Relaxed structures from a DFT study of these cases:
- an O vacancy near the interface of amorphous SiO2 on amorphous InGaZnO4 (model 2)
- an O vacancy with added NH near the interface of amorphous SiO2 on amorphous InGaZnO4 (model 2)

They can include metastable forms and reference structures, such as a clean host or a free molecule. Learned potentials proposed many of the starting structures, and made any amorphous part.

A periodic cell (Ga20HIn20NO149Si35Zn20), relaxed in HSE06:
246
Lattice="11 0 0 0 11 0 0 0 26.7144" pbc="T T T"
O 6.95 1.405 0.132
In 8.345 5.691 0.052
In 10.999 9.041 0.077
O 3.534 9.066 0.129
Zn 9.011 1.145 0.205
O 7.223 3.898 0.531
Zn 10.706 3.51 0.62
O 6.723 6.87 0.734
Zn 5.878 0.1 0.941
O 6.819 9.439 0.91
O 9.749 10.554 0.983
Ga 2.546 10.537 1.105
Zn 2.684 7.579 1.23
O 9.783 7.86 1.348
O 9.495 2.394 1.746
Zn 2.335 2.582 1.731
O 3.982 6.269 1.712
O 4.232 0.028 1.8
O 1.466 9.185 1.809
O 0.98 4.08 2.029
O 9.054 5.33 2.056
O 1.636 0.866 2.153
Zn 10.726 6.538 2.332
In 8.514 9.236 2.268
Zn 10.558 0.754 2.427
In 7.9 3.428 2.591
In 5.746 6.661 2.593
O 1.507 6.842 2.939
O 3.511 3.356 2.978
In 2.865 5.278 3.203
O 6.603 2.026 3.39
O 7.473 7.644 3.451
Ga 4.557 10.275 3.48
O 8.926 10.822 3.532
O 6.762 5.077 3.642
Ga 1.637 8.599 3.634
O 3.533 8.771 3.729
In 0.089 3.631 3.837
Ga 8.5 5.986 3.8
O 6.353 10.199 3.772
Zn 4.803 2.411 4.023
O 0.153 1.652 4.221
Zn 1.91 0.834 4.266
Ga 7.358 0.671 4.42
O 9.153 4.057 4.372
O 4.449 6.276 4.422
O 10.081 6.7 4.402
O 3.859 0.634 4.51
O 0.921 10.017 4.614
Zn 10.086 0.108 5.138
O 1.548 4.666 5.082
Zn 6.883 8.687 5.115
Ga 5.741 5.155 5.326
Ga 3.715 7.728 5.46
O 1.786 7.794 5.543
O 8.618 1.343 5.643
O 4.566 3.675 5.59
O 5.029 9.017 5.975
Ga 2.772 3.643 6.135
In 0.249 6.364 6.104
O 6.636 6.727 6.141
O 8.309 9.566 6.099
O 6.167 0.971 6.25
O 2.343 1.837 6.261
In 9.01 3.245 6.38
O 7.05 4.229 6.401
In 4.315 0.068 6.523
Ga 1.097 9.5 6.462
O 10.998 10.99 6.911
O 3.943 6.698 7.04
O 9.547 5.317 7.079
Zn 7.854 0.391 7.282
Zn 6.155 2.7 7.266
Ga 7.737 5.796 7.323
O 2.697 9.896 7.27
Ga 0.882 1.511 7.395
O 10.859 3.027 7.365
O 10.868 8.342 7.439
Zn 5.548 7.743 7.496
Ga 9.045 8.84 7.576
O 2.8 4.132 7.892
O 8.047 2.284 8.13
O 1.039 6.11 8.166
O 8.217 7.394 8.346
Ga 2.941 5.966 8.367
O 4.421 0.619 8.594
Zn 10.914 4.541 8.576
O 8.361 10.123 8.776
Zn 3.325 2.52 8.873
O 5.392 3.095 8.989
O 1.649 1.466 9.067
O 7.178 5.261 9.067
O 5.415 8.736 9.061
Ga 0.633 7.83 9.226
In 3.547 9.71 9.175
O 2.538 7.753 9.554
Ga 8.612 2.706 9.808
O 4.127 5.762 9.819
Ga 8.687 6.194 9.828
Ga 5.633 4.675 9.914
O 0.46 9.576 10.047
Zn 9.804 10.594 10.023
O 9.505 4.399 10.124
O 9.971 1.523 10.172
O 10.297 7.092 10.242
In 7.024 8.979 10.29
In 5.323 1.382 10.381
Ga 0.708 1.974 10.531
O 3.707 2.604 10.848
O 1.095 3.763 10.9
O 7.358 2.158 11.088
O 3.441 10.534 11.06
Ga 3.638 7.07 11.15
O 7.834 7.135 11.187
O 6.072 10.649 11.275
O 8.692 9.759 11.511
Ga 2.799 3.88 11.696
O 5.875 4.747 11.737
In 1.533 10.079 11.743
Zn 10.687 4.66 11.888
O 5.234 7.865 11.888
O 0.914 1.073 12.107
In 9.613 7.977 12.237
O 2.961 5.661 12.263
O 2.646 8.24 12.297
In 7.578 0.4 12.452
Zn 6.981 3.427 12.667
In 4.353 9.644 12.747
O 10.71 6.298 12.83
In 6.604 6.438 12.788
H 8.75 5.264 12.894
Zn 1.401 7.043 13.212
O 0.27 9.04 13.316
O 6.196 1.864 13.485
O 2.661 3.389 13.466
N 8.126 4.787 13.54
O 10.406 3.432 13.656
O 8.104 7.683 13.8
O 2.409 10.473 13.802
O 8.909 0.616 13.896
In 1.01 2.073 13.892
O 5.584 10.498 14.139
In 3.446 5.087 14.292
O 5.234 6.239 14.444
Si 1.108 9.842 14.49
Si 9.248 4.045 14.645
Si 5.619 1.001 14.738
O 0.142 0.054 15.001
O 2.154 6.512 15.091
O 4.176 1.541 15.242
Si 9.507 10.933 15.189
Si 8.151 8.084 15.363
O 8.304 3.006 15.454
O 9.011 9.434 15.459
O 1.662 2.438 15.743
Si 5.282 7.248 15.742
O 4.011 8.248 15.656
O 6.592 8.146 15.832
O 1.417 8.911 15.764
O 9.966 4.896 15.851
O 6.602 1.119 16.034
Si 2.504 7.771 16.069
Si 3.184 2.409 16.15
O 3.876 3.99 16.176
O 8.822 7.093 16.421
O 9.185 0.766 16.524
Si 7.977 1.827 16.505
O 5.078 6.231 16.984
Si 9.429 5.777 17.101
Si 4.658 4.745 17.441
O 2.518 7.502 17.644
O 3.194 1.95 17.685
O 5.941 3.905 17.839
O 7.94 2.378 18.019
O 8.294 5.01 17.957
O 10.554 6.221 18.172
O 0.774 0.785 18.422
Si 7.403 3.801 18.528
O 3.66 4.815 18.678
Si 2.046 1.769 18.799
Si 2.577 7.914 19.205
O 1.427 3.182 19.274
O 9.892 9.78 19.264
O 2.994 9.451 19.448
Si 10.877 0.056 19.572
Si 10.862 6.558 19.73
O 1.144 7.527 19.812
O 2.917 1.072 19.975
O 3.662 7.045 20.005
O 7.336 3.835 20.133
Si 3.805 5.457 20.165
O 9.943 1.138 20.354
O 0.128 5.143 20.493
O 9.705 7.438 20.458
Si 2.576 10.596 20.524
Si 9.311 9.001 20.609
O 0.981 10.513 20.638
Si 1.268 3.998 20.662
O 5.258 5.252 20.76
O 2.652 4.759 21.041
O 7.721 9.065 20.963
Si 6.49 4.439 21.374
Si 9.412 0.599 21.795
O 0.996 2.881 21.795
O 9.839 9.991 21.837
O 7.794 0.545 21.905
O 3.221 10.45 21.966
O 7.37 5.458 22.227
Si 7.272 10.018 22.227
O 5.866 3.246 22.257
O 5.683 9.884 22.316
O 10.051 1.53 22.94
Si 4.423 10.6 23.008
Si 0.47 2.278 23.187
O 4.864 1.103 23.369
O 9.63 4.992 23.403
O 8.812 7.396 23.366
Si 8.264 5.871 23.502
Si 5.299 2.626 23.611
O 7.87 9.727 23.714
O 1.388 1.23 24.03
O 3.949 3.362 24.178
O 0.477 3.491 24.235
O 0.942 6.012 24.293
Si 8.882 8.649 24.389
O 3.925 9.904 24.363
Si 10.78 4.903 24.505
O 6.447 2.8 24.75
O 3.224 7.355 24.796
O 7.535 5.612 24.887
O 10.317 9.143 24.855
Si 2.066 6.386 25.392
Si 4.016 8.656 25.368
O 5.593 8.304 25.466
Si 1.208 1.284 25.655
Si 3.461 3.53 25.706
O 8.173 8.151 25.789
O 2.775 4.975 25.906
O 10.217 4.912 26.045
O 10.787 1.838 26.186
O 2.37 2.388 26.249
O 1.546 10.831 26.264
Si 6.346 2.865 26.368
Si 6.757 8.217 26.549
O 1.322 7.156 26.597
O 4.749 3.165 26.659

A periodic cell (Ga20HIn20NO149Si35Zn20), relaxed in HSE06:
246
Lattice="11 0 0 0 11 0 0 0 26.7144" pbc="T T T"
O 6.95 1.411 0.128
In 8.356 5.7 0.061
In 0.001 9.036 0.068
O 3.535 9.059 0.13
Zn 9.01 1.138 0.199
O 7.219 3.906 0.536
Zn 10.705 3.503 0.619
O 6.732 6.878 0.738
Zn 5.877 0.106 0.935
O 6.815 9.443 0.91
O 9.748 10.544 0.975
Ga 2.547 10.53 1.101
Zn 2.688 7.573 1.23
O 9.782 7.843 1.329
O 9.494 2.383 1.741
Zn 2.333 2.574 1.726
O 3.988 6.262 1.707
O 4.232 0.026 1.796
O 1.465 9.18 1.807
O 0.978 4.073 2.029
O 1.633 0.858 2.149
O 9.062 5.323 2.053
Zn 10.738 6.53 2.316
In 8.517 9.223 2.256
Zn 10.555 0.744 2.422
In 7.9 3.424 2.582
In 5.75 6.659 2.59
O 1.515 6.836 2.938
O 3.515 3.347 2.966
In 2.872 5.268 3.196
O 6.605 2.015 3.375
O 7.481 7.641 3.448
Ga 4.56 10.271 3.475
O 8.932 10.804 3.525
O 6.766 5.074 3.638
Ga 1.643 8.595 3.629
O 3.539 8.765 3.721
In 0.092 3.616 3.837
Ga 8.507 5.981 3.791
O 6.354 10.189 3.773
Zn 4.807 2.403 4.011
O 0.153 1.638 4.219
Zn 1.909 0.82 4.251
Ga 7.362 0.658 4.4
O 9.152 4.047 4.355
O 4.455 6.274 4.416
O 10.092 6.7 4.378
O 3.855 0.63 4.499
O 0.922 10.009 4.614
Zn 10.085 0.098 5.139
O 1.562 4.65 5.07
Zn 6.888 8.684 5.117
Ga 5.741 5.153 5.32
Ga 3.726 7.727 5.455
O 1.797 7.796 5.537
O 8.606 1.323 5.63
O 4.571 3.667 5.575
O 5.027 9.022 5.978
Ga 2.781 3.622 6.13
In 0.273 6.356 6.062
O 6.646 6.736 6.131
O 8.315 9.563 6.107
O 6.152 0.972 6.252
O 2.362 1.812 6.277
In 8.988 3.226 6.352
O 7.044 4.23 6.399
In 4.294 0.086 6.522
Ga 1.103 9.495 6.463
O 10.998 10.979 6.913
O 9.545 5.313 7.012
O 3.959 6.689 7.032
Zn 7.832 0.378 7.281
Zn 6.144 2.699 7.264
O 10.862 3.012 7.283
Ga 7.746 5.801 7.302
O 2.695 9.897 7.28
Ga 0.883 1.5 7.398
Zn 5.553 7.742 7.491
O 10.885 8.348 7.465
Ga 9.064 8.859 7.586
O 2.825 4.114 7.884
O 8.043 2.268 8.116
O 1.064 6.092 8.099
O 8.281 7.383 8.342
Zn 10.882 4.545 8.45
Ga 2.956 5.947 8.351
O 4.412 0.62 8.601
O 8.353 10.117 8.792
Zn 3.308 2.511 8.894
O 5.4 3.092 8.994
O 7.13 5.317 9.043
O 1.613 1.487 9.086
O 5.431 8.725 9.062
Ga 0.651 7.802 9.215
In 3.566 9.698 9.174
O 2.54 7.746 9.547
Ga 8.605 2.683 9.797
O 4.12 5.757 9.823
Ga 8.666 6.182 9.8
Ga 5.626 4.671 9.918
O 9.486 4.384 9.992
Zn 9.783 10.593 10.048
O 0.374 9.476 10.149
O 9.967 1.515 10.176
O 10.417 6.85 10.217
In 6.999 8.957 10.341
In 5.328 1.386 10.379
Ga 0.681 2.029 10.558
O 3.719 2.613 10.86
O 1.134 3.819 10.862
O 3.433 10.532 11.048
O 7.354 2.145 11.088
Ga 3.672 7.065 11.161
O 7.919 7.135 11.206
O 6.055 10.65 11.288
Zn 10.888 5.17 11.384
O 8.67 9.753 11.539
Ga 2.811 3.881 11.721
O 5.905 4.748 11.734
In 1.534 10.112 11.757
O 5.296 7.859 11.87
O 0.938 1.115 12.116
O 2.979 5.671 12.275
In 9.612 8.03 12.334
O 2.692 8.254 12.302
In 7.557 0.4 12.478
Zn 6.999 3.414 12.68
In 4.369 9.647 12.735
In 6.678 6.405 12.816
O 10.752 6.362 12.833
H 8.85 5.091 12.85
Zn 1.44 7.102 13.266
O 0.296 9.066 13.348
O 6.208 1.861 13.51
O 2.669 3.405 13.489
N 8.158 4.776 13.526
O 10.332 3.287 13.834
O 2.425 10.49 13.808
O 8.895 0.569 13.913
In 0.986 2.115 13.929
O 8.124 7.711 13.861
O 5.595 10.492 14.134
In 3.461 5.101 14.31
O 5.253 6.269 14.444
Si 1.13 9.878 14.52
Si 9.212 4.015 14.708
Si 5.63 0.987 14.758
O 0.15 0.074 15.029
O 2.173 6.536 15.113
Si 9.515 10.954 15.225
O 4.194 1.537 15.264
Si 8.16 8.113 15.429
O 8.165 3.078 15.539
O 9.036 9.453 15.544
O 4.025 8.267 15.675
O 1.693 2.439 15.774
Si 5.297 7.268 15.752
O 1.44 8.939 15.788
O 9.923 4.909 15.891
O 6.593 8.184 15.863
O 6.606 1.067 16.061
Si 2.523 7.795 16.095
Si 3.211 2.414 16.172
O 3.906 3.997 16.185
O 9.202 0.837 16.528
Si 7.943 1.84 16.544
O 8.793 7.106 16.493
O 5.098 6.24 16.985
Si 9.412 5.781 17.148
Si 4.668 4.762 17.457
O 3.227 1.968 17.713
O 2.535 7.52 17.667
O 5.936 3.922 17.894
O 8.301 5.001 18.023
O 7.901 2.353 18.073
O 10.558 6.228 18.197
O 0.792 0.799 18.431
Si 7.399 3.792 18.575
O 3.649 4.855 18.677
Si 2.062 1.786 18.809
Si 2.585 7.932 19.229
O 1.436 3.198 19.282
O 9.905 9.793 19.267
O 3 9.469 19.466
Si 10.887 0.072 19.576
Si 10.87 6.571 19.751
O 1.15 7.544 19.829
O 2.923 1.091 19.996
O 3.667 7.065 20.035
O 7.347 3.819 20.179
Si 3.81 5.474 20.172
O 9.947 1.153 20.353
O 0.142 5.158 20.517
O 9.712 7.454 20.475
Si 2.579 10.615 20.54
Si 9.317 9.017 20.61
Si 1.28 4.009 20.672
O 5.269 5.26 20.748
O 0.984 10.532 20.651
O 7.725 9.082 20.957
O 2.666 4.766 21.052
Si 6.484 4.444 21.393
Si 9.412 0.615 21.793
O 1.006 2.888 21.801
O 9.839 10.007 21.84
O 7.794 0.561 21.903
O 3.218 10.466 21.984
Si 7.274 10.032 22.221
O 5.839 3.257 22.268
O 7.352 5.467 22.252
O 5.684 9.896 22.312
O 10.052 1.543 22.941
Si 4.427 10.605 23.017
Si 0.474 2.283 23.188
O 4.872 1.103 23.395
O 9.624 4.997 23.411
O 8.809 7.404 23.368
Si 8.262 5.88 23.514
Si 5.289 2.631 23.624
O 7.87 9.739 23.709
O 1.389 1.231 24.031
O 3.936 3.361 24.188
O 0.477 3.493 24.239
O 0.94 6.013 24.294
Si 8.882 8.661 24.384
O 3.931 9.899 24.368
Si 10.779 4.904 24.508
O 6.443 2.82 24.755
O 3.224 7.35 24.797
O 10.319 9.151 24.847
O 7.539 5.628 24.903
Si 2.064 6.383 25.394
Si 4.017 8.649 25.369
O 5.593 8.294 25.467
Si 1.206 1.279 25.655
Si 3.454 3.529 25.716
O 8.173 8.172 25.787
O 2.767 4.973 25.916
O 10.222 4.911 26.049
O 10.785 1.832 26.183
O 2.365 2.384 26.256
O 1.547 10.825 26.261
Si 6.344 2.874 26.373
Si 6.758 8.222 26.547
O 1.321 7.156 26.598
O 4.745 3.165 26.667

A periodic cell (Ga20HIn20NO149Si35Zn20, charge +4), relaxed in HSE06:
246
Lattice="11 0 0 0 11 0 0 0 26.7144" pbc="T T T"
In 8.29 5.845 0.038
Zn 8.97 1.216 0.19
O 6.929 1.525 0.18
Zn 10.704 3.596 0.544
O 7.153 4.019 0.561
O 6.537 6.947 0.671
Zn 5.796 0.183 0.829
O 6.707 9.511 0.853
O 9.686 10.589 0.929
Zn 2.706 7.672 1.061
Ga 2.49 10.551 1.05
O 9.693 7.88 1.209
Zn 2.358 2.552 1.714
O 3.816 6.332 1.749
O 4.183 0.017 1.758
O 9.562 2.491 1.843
O 1.489 9.136 1.788
O 1.009 4.099 1.982
O 8.993 5.413 2.025
In 8.422 9.253 2.145
O 1.59 0.85 2.151
Zn 10.642 6.651 2.27
Zn 10.536 0.691 2.382
In 7.847 3.51 2.532
In 5.616 6.71 2.559
O 3.453 3.341 3.04
In 2.716 5.251 3.145
O 1.287 6.806 3.226
O 6.598 2.082 3.364
O 7.324 7.722 3.352
Ga 4.529 10.281 3.432
O 8.915 10.787 3.47
In 10.929 3.451 3.603
O 6.688 5.133 3.615
Ga 1.667 8.612 3.59
Ga 8.369 6.096 3.704
O 3.541 8.752 3.756
O 6.309 10.247 3.822
Zn 4.8 2.413 4.014
Zn 1.881 0.791 4.232
Ga 7.403 0.692 4.267
O 0.112 1.562 4.261
O 9.136 4.133 4.33
O 9.826 6.979 4.322
O 3.827 0.635 4.476
O 4.367 6.239 4.479
O 0.942 9.945 4.654
O 1.475 4.574 5.023
Zn 10.028 0.014 5.129
Zn 6.89 8.728 5.09
Ga 5.726 5.181 5.311
Ga 3.714 7.682 5.521
O 8.557 1.337 5.589
O 4.592 3.653 5.646
In 0.261 6.298 5.575
O 1.814 7.729 5.706
Ga 2.754 3.59 6.047
O 4.996 8.997 6.017
O 6.666 6.815 6.1
O 8.345 9.598 6.096
O 2.329 1.797 6.286
In 8.944 3.254 6.275
O 6.083 1.035 6.358
O 7.067 4.321 6.415
In 4.287 0.054 6.465
Ga 1.131 9.452 6.502
O 9.659 5.417 6.874
O 10.95 10.935 6.916
Zn 7.779 0.438 7.216
Zn 6.071 2.794 7.238
Ga 7.858 5.927 7.195
O 3.992 6.678 7.22
Ga 0.796 1.503 7.317
O 10.744 2.997 7.314
O 2.697 9.937 7.325
Zn 5.599 7.775 7.51
Ga 9.198 8.95 7.539
O 10.973 8.378 7.605
O 2.739 4.044 7.842
O 7.988 2.355 8.146
Zn 10.909 4.638 8.252
O 8.431 7.457 8.317
Ga 2.932 5.803 8.382
O 4.364 0.669 8.596
O 1.123 6.07 8.648
O 8.452 10.238 8.742
Zn 3.234 2.374 8.768
O 7.087 5.541 8.949
O 1.486 1.513 9.041
O 5.504 8.853 9.043
O 5.333 3.167 9.051
In 3.606 9.74 9.178
Ga 0.678 7.835 9.303
Ga 8.559 2.819 9.801
Ga 5.728 4.766 9.835
Ga 8.634 6.308 9.808
O 2.593 7.922 9.767
Zn 9.895 10.793 9.948
O 9.446 4.551 9.988
O 3.947 5.484 10.071
In 7.162 9.214 10.148
O 0.343 9.524 10.214
In 5.346 1.367 10.278
O 9.911 1.701 10.361
Ga 0.686 2.182 10.52
O 10.4 7.029 10.507
O 3.562 2.424 10.933
O 1.254 3.896 11.028
O 7.251 2.22 11.107
O 7.876 7.409 11.122
O 3.482 10.639 11.094
Zn 10.972 5.276 11.232
Ga 3.104 4.244 11.325
Ga 3.455 7.223 11.281
O 6.133 10.701 11.355
O 8.777 9.972 11.49
O 6.333 4.898 11.617
In 1.546 10.172 11.736
O 5.143 7.868 11.804
O 1.06 1.211 12.009
In 9.667 8.227 12.206
In 7.729 0.564 12.444
O 2.703 5.854 12.356
O 2.71 8.486 12.528
Zn 6.033 3.299 12.571
In 6.588 6.671 12.635
In 4.525 9.705 12.642
In 2.706 1.891 13.031
O 4.098 3.678 12.954
O 10.816 6.384 13.003
O 0.321 9.198 13.375
Zn 1.499 7.324 13.507
O 6.377 1.823 13.686
N 10.067 3.587 13.8
H 10.322 6.092 13.773
O 8.296 7.348 13.756
O 2.298 10.912 13.846
O 8.639 0.108 14.17
O 10.773 2.671 14.297
In 3.505 5.161 14.261
O 5.447 10.469 14.257
O 5.403 6.262 14.398
Si 1.109 10.085 14.573
O 2.179 3.251 14.655
Si 5.6 0.948 14.832
O 4.107 1.621 15.07
O 2.291 6.586 15.193
O 10.992 10.969 15.322
Si 8.378 7.671 15.361
Si 9.422 10.535 15.417
Si 9.778 3.389 15.544
O 9.352 8.917 15.575
O 1.742 9.054 15.634
O 8.486 2.584 15.824
Si 3.146 2.701 15.836
Si 5.491 7.163 15.783
O 4.26 8.2 15.79
O 6.877 7.959 15.865
O 8.976 6.37 16.126
Si 2.705 7.876 16.142
O 6.37 1.084 16.249
O 4.09 4.024 16.167
O 10.471 4.38 16.532
O 8.819 0.169 16.784
Si 7.822 1.409 16.842
O 5.36 6.129 17.006
O 2.349 2.161 17.075
Si 9.554 5.526 17.386
Si 4.81 4.706 17.503
O 2.547 7.644 17.7
O 6.003 3.771 17.974
O 8.42 4.678 18.108
O 0.402 0.928 18.309
O 7.852 2.076 18.287
O 10.449 6.379 18.361
Si 1.712 1.881 18.538
O 3.677 4.835 18.603
Si 7.415 3.568 18.74
O 1.26 3.27 19.218
Si 2.617 7.98 19.293
O 9.834 9.807 19.332
O 2.858 1.124 19.383
O 3.06 9.497 19.549
Si 10.731 0.149 19.582
Si 10.882 6.666 19.927
O 1.175 7.608 19.887
O 3.683 7.027 20.013
Si 3.812 5.434 20.124
O 7.37 3.689 20.317
Si 2.587 10.83 20.337
O 9.811 1.217 20.384
O 0.993 10.74 20.514
O 0.14 5.215 20.595
O 5.282 5.163 20.637
Si 1.236 4.014 20.668
O 9.74 7.529 20.658
Si 9.281 9.079 20.714
O 2.666 4.709 20.975
O 7.685 9.13 20.997
Si 6.424 4.385 21.445
O 3.269 0.052 21.757
Si 9.318 0.689 21.844
O 0.98 2.872 21.772
O 7.704 0.613 21.934
O 9.825 10.106 21.889
O 5.564 9.974 22.207
Si 7.156 10.089 22.22
O 5.719 3.222 22.294
O 7.237 5.46 22.277
Si 4.333 10.729 22.915
O 9.968 1.638 22.963
Si 0.416 2.329 23.183
O 8.678 7.44 23.345
O 9.537 5.043 23.39
Si 8.165 5.909 23.515
O 4.9 1.071 23.609
Si 5.234 2.638 23.694
O 7.728 9.777 23.708
O 1.311 1.27 24.038
O 3.661 9.819 24.058
O 3.858 3.357 24.212
O 0.429 3.557 24.211
O 0.862 6.067 24.256
Si 8.751 8.696 24.356
Si 10.7 4.957 24.474
O 6.395 2.925 24.792
O 3.183 7.316 24.773
O 10.195 9.194 24.789
O 7.455 5.663 24.911
Si 3.906 8.708 25.193
O 5.502 8.468 25.344
Si 1.99 6.392 25.36
Si 1.119 1.317 25.653
Si 3.378 3.549 25.732
O 8.057 8.199 25.771
O 2.658 4.979 25.921
O 10.151 4.984 26.023
O 10.708 1.906 26.183
O 2.308 2.379 26.282
O 1.403 10.851 26.27
Si 6.288 2.976 26.402
Si 6.612 8.293 26.477
O 1.26 7.195 26.567
O 4.674 3.217 26.7
In 10.932 9.077 26.679
O 3.44 9.17 26.671

A periodic cell (Ga20HIn20NO149Si35Zn20, charge +4, net moment 2 μB), relaxed in HSE06:
246
Lattice="11 0 0 0 11 0 0 0 26.7144" pbc="T T T"
In 8.279 5.839 0.031
Zn 8.97 1.224 0.198
O 6.929 1.524 0.185
Zn 10.704 3.602 0.547
O 7.152 4.017 0.564
O 6.529 6.942 0.673
Zn 5.799 0.18 0.834
O 6.714 9.51 0.853
O 9.687 10.597 0.934
Zn 2.704 7.676 1.072
Ga 2.492 10.555 1.059
O 9.695 7.896 1.22
Zn 2.36 2.556 1.72
O 4.185 0.022 1.761
O 9.563 2.499 1.844
O 3.814 6.334 1.752
O 1.49 9.14 1.796
O 1.012 4.105 1.982
O 8.991 5.421 2.018
O 1.593 0.854 2.155
In 8.423 9.263 2.157
Zn 10.642 6.657 2.266
Zn 10.536 0.697 2.39
In 7.849 3.516 2.537
In 5.611 6.715 2.565
O 3.453 3.345 3.045
In 2.716 5.256 3.149
O 1.283 6.811 3.234
O 6.601 2.089 3.371
O 7.319 7.728 3.352
Ga 4.533 10.285 3.435
O 8.915 10.8 3.476
In 10.933 3.458 3.605
O 6.688 5.14 3.615
Ga 1.67 8.618 3.599
Ga 8.367 6.105 3.697
O 3.545 8.756 3.757
O 6.315 10.252 3.817
Zn 4.803 2.419 4.018
Zn 1.887 0.803 4.241
Ga 7.4 0.7 4.283
O 0.115 1.57 4.26
O 9.142 4.146 4.326
O 9.82 6.996 4.314
O 3.834 0.64 4.478
O 4.368 6.245 4.483
O 0.944 9.956 4.657
O 1.478 4.584 5.019
Zn 10.034 0.023 5.134
Zn 6.892 8.734 5.092
Ga 5.73 5.189 5.313
Ga 3.718 7.69 5.526
O 8.569 1.348 5.592
O 4.598 3.661 5.649
In 0.262 6.313 5.554
O 1.817 7.74 5.702
Ga 2.758 3.605 6.047
O 5.003 9.005 6.017
O 6.664 6.822 6.105
O 8.353 9.605 6.087
O 6.098 1.038 6.341
O 2.334 1.811 6.274
In 8.953 3.266 6.273
O 7.073 4.33 6.412
In 4.299 0.06 6.465
Ga 1.135 9.466 6.504
O 9.665 5.436 6.866
O 10.961 10.951 6.923
Zn 7.793 0.452 7.22
Zn 6.079 2.798 7.229
Ga 7.86 5.934 7.197
O 3.991 6.695 7.226
Ga 0.811 1.52 7.318
O 10.757 3.014 7.302
O 2.705 9.944 7.322
Zn 5.602 7.788 7.518
Ga 9.2 8.95 7.53
O 10.976 8.38 7.592
O 2.738 4.068 7.837
O 7.992 2.372 8.136
Zn 10.916 4.656 8.236
O 8.423 7.468 8.318
Ga 2.933 5.822 8.393
O 4.38 0.674 8.592
O 1.124 6.076 8.696
O 8.463 10.244 8.734
Zn 3.264 2.405 8.773
O 1.518 1.545 9.033
O 5.332 3.167 9.037
O 7.094 5.542 8.955
O 5.514 8.869 9.05
In 3.608 9.753 9.179
Ga 0.691 7.868 9.296
Ga 8.57 2.833 9.79
Ga 5.729 4.763 9.828
Ga 8.639 6.323 9.809
O 2.616 7.923 9.757
Zn 9.929 10.794 9.916
O 9.463 4.573 9.971
O 3.955 5.489 10.071
In 7.182 9.222 10.148
O 0.422 9.581 10.153
In 5.357 1.358 10.284
O 9.93 1.706 10.303
Ga 0.694 2.201 10.504
O 10.394 7.088 10.494
O 3.591 2.441 10.945
O 1.27 3.909 11.027
O 7.26 2.214 11.085
O 7.872 7.409 11.133
O 3.504 10.662 11.095
Zn 0.031 5.335 11.155
Ga 3.117 4.254 11.334
Ga 3.467 7.237 11.28
O 6.167 10.7 11.37
O 8.824 9.978 11.474
O 6.307 4.883 11.62
In 1.559 10.194 11.738
O 5.154 7.868 11.809
O 1.048 1.23 12.001
In 9.646 8.216 12.241
In 7.783 0.584 12.436
O 2.719 5.87 12.358
O 2.723 8.511 12.518
Zn 6.012 3.288 12.573
In 6.579 6.652 12.638
In 4.557 9.717 12.628
In 2.672 1.917 13.046
O 4.069 3.678 12.991
O 10.837 6.392 12.953
N 9.617 3.033 13.087
O 0.324 9.195 13.375
Zn 1.503 7.347 13.486
O 6.382 1.808 13.67
H 10.427 5.972 13.713
O 8.291 7.3 13.765
O 2.26 10.944 13.855
O 10.288 3.575 14.07
O 8.532 10.928 14.188
In 3.48 5.172 14.277
O 5.404 10.467 14.286
O 5.392 6.257 14.408
Si 1.087 10.099 14.576
O 2.116 3.216 14.691
Si 5.599 0.95 14.825
O 4.116 1.637 15.083
O 2.276 6.617 15.185
O 10.931 10.965 15.302
Si 8.393 7.6 15.37
Si 9.384 10.441 15.425
Si 9.908 3.34 15.637
O 9.399 8.821 15.598
O 1.748 9.092 15.646
O 8.688 2.428 15.838
Si 3.126 2.691 15.843
Si 5.493 7.148 15.798
O 4.269 8.194 15.818
O 6.9 7.91 15.89
O 8.985 6.28 16.12
Si 2.701 7.898 16.142
O 6.403 1.118 16.223
O 4.056 4.029 16.17
O 10.543 4.35 16.626
O 8.772 0.036 16.81
Si 7.854 1.332 16.853
O 5.358 6.109 17.018
O 2.353 2.144 17.096
Si 9.556 5.499 17.422
Si 4.803 4.685 17.503
O 2.526 7.65 17.699
O 5.999 3.736 17.951
O 8.424 4.622 18.106
O 0.396 0.928 18.326
O 7.863 2.039 18.276
O 10.409 6.389 18.395
Si 1.714 1.874 18.558
O 3.683 4.808 18.616
Si 7.402 3.524 18.731
O 1.263 3.266 19.232
Si 2.612 7.974 19.292
O 2.858 1.117 19.404
O 9.834 9.803 19.354
Si 10.728 0.146 19.601
O 3.054 9.49 19.559
O 1.175 7.598 19.896
Si 10.877 6.666 19.954
O 3.685 7.019 19.997
Si 3.815 5.428 20.128
O 7.344 3.65 20.307
O 9.807 1.215 20.399
Si 2.585 10.821 20.353
O 0.992 10.737 20.53
O 0.138 5.209 20.607
O 5.286 5.163 20.644
Si 1.24 4.012 20.681
O 9.748 7.533 20.697
Si 9.283 9.081 20.74
O 2.666 4.713 20.985
O 7.687 9.132 21.016
Si 6.423 4.368 21.443
O 3.268 0.041 21.77
O 0.984 2.869 21.783
Si 9.315 0.693 21.863
O 9.826 10.111 21.911
O 7.702 0.614 21.955
O 5.564 9.971 22.225
Si 7.155 10.089 22.241
O 5.711 3.216 22.299
O 7.261 5.435 22.261
Si 4.331 10.724 22.93
O 9.966 1.647 22.976
Si 0.418 2.331 23.195
O 8.666 7.435 23.346
O 9.55 5.046 23.389
Si 8.169 5.897 23.509
O 4.894 1.069 23.621
Si 5.229 2.635 23.702
O 7.729 9.774 23.727
O 1.31 1.268 24.046
O 3.656 9.816 24.072
O 3.855 3.358 24.218
O 0.439 3.561 24.221
O 0.869 6.07 24.264
Si 8.749 8.684 24.365
Si 10.707 4.962 24.48
O 6.392 2.921 24.797
O 3.189 7.313 24.788
O 10.195 9.176 24.796
O 7.452 5.643 24.9
Si 3.908 8.706 25.205
O 5.505 8.472 25.349
Si 1.992 6.393 25.372
Si 1.119 1.316 25.662
Si 3.377 3.549 25.739
O 8.057 8.177 25.777
O 2.656 4.977 25.931
O 10.149 4.988 26.024
O 10.709 1.909 26.187
O 2.309 2.377 26.288
O 1.403 10.85 26.277
Si 6.286 2.973 26.407
Si 6.613 8.289 26.484
O 1.26 7.195 26.577
O 4.674 3.216 26.706
In 10.932 9.083 26.688
O 3.443 9.171 26.683
